Relaxed crystal structures

Y2MgZrO6 (P21/c), relaxed in r2SCAN:
{"group": "P2_1/c", "cell": {"a": 5.408, "b": 5.687, "c": 9.517, "beta": 123.51}, "sites": [["Y", "4e", 0.224, 0.0629, 0.7464], ["Mg", "2a", 0, 0, 0], ["Zr", "2d", 0.5, 0, 0.5], ["O", "4e", 0.1273, 0.1947, 0.4361], ["O", "4e", 0.2344, 0.6976, 0.4281], ["O", "4e", 0.3824, 0.0566, 0.252]]}
